Relaxed surfaces of K2HF (R-3m)

Miller indices refer to the conventional cell with roughly a = 3.9 Å, c = 19.1 Å. A slab's termination, or an adsorbate's site, needn't be the most stable one. Unless it was free, the lattice is the bulk crystal's, which may come from another functional.

A (10-14) slab (6 F, 6 H and 12 K atoms), relaxed in r2SCAN:
24
Lattice="3.8625 0 0 0 7.7263 0 0 0 29.3071" pbc="T T F"
H 1.931 1.92 7.79
K 0 3.957 7.794
F 1.931 5.806 7.919
K 0 7.643 7.868
F 0 0.006 10.544
H 0 3.858 10.548
K 1.931 5.86 10.54
K 1.931 1.866 10.587
K 0 0.067 13.24
F 1.931 1.932 13.284
K 0 3.796 13.333
H 1.931 5.793 13.301
H 0 0.003 16.006
K 1.931 2 15.974
F 0 3.864 16.023
K 1.931 5.729 16.067
K 0 3.929 18.72
H 1.931 1.938 18.759
F 1.931 5.79 18.763
K 0 7.662 18.767
K 1.931 5.879 21.439
F 0 7.715 21.388
K 1.931 1.839 21.513
H 0 3.876 21.517
